Relaxed crystal structures

Sr5Ge2Bi (I4/mcm), relaxed in r2SCAN:
{"group": "I4/mcm", "cell": {"a": 8.363, "c": 15.716}, "sites": [["Sr", "4c", 0, 0, 0], ["Sr", "16l", 0.1687, 0.6687, 0.1388], ["Ge", "8h", 0.384, 0.884, 0], ["Bi", "4a", 0, 0, 0.25]]}

Sr5Ge2Bi (I4/mcm), relaxed in PBEsol:
{"group": "I4/mcm", "cell": {"a": 8.279, "c": 15.504}, "sites": [["Sr", "4c", 0, 0, 0], ["Sr", "16l", 0.1702, 0.6702, 0.1386], ["Ge", "8h", 0.3837, 0.8837, 0], ["Bi", "4a", 0, 0, 0.25]]}

Sr3Zn2Bi4 (C2/m), relaxed in r2SCAN:
{"group": "C2/m", "cell": {"a": 17.351, "b": 4.742, "c": 7.576, "beta": 112.7}, "sites": [["Sr", "2a", 0, 0, 0], ["Sr", "4i", 0.1398, 0, 0.6072], ["Zn", "4i", 0.3325, 0, 0.0316], ["Bi", "4i", 0.2077, 0, 0.1974], ["Bi", "4i", 0.4988, 0, 0.698]]}

SrInBi (Pnma), relaxed in r2SCAN:
{"group": "Pnma", "cell": {"a": 8.364, "b": 5.06, "c": 10.061}, "sites": [["Sr", "4c", 0.1388, 0.25, 0.1728], ["In", "4c", 0.4903, 0.25, 0.9328], ["Bi", "4c", 0.146, 0.25, 0.8328]]}

SrInBi (P4/nmm), relaxed in r2SCAN:
{"group": "P4/nmm", "origin": 2, "cell": {"a": 4.759, "c": 9.184}, "sites": [["In", "2a", 0.75, 0.25, 0], ["Bi", "2c", 0.25, 0.25, 0.2845], ["Sr", "2c", 0.25, 0.25, 0.6648]]}
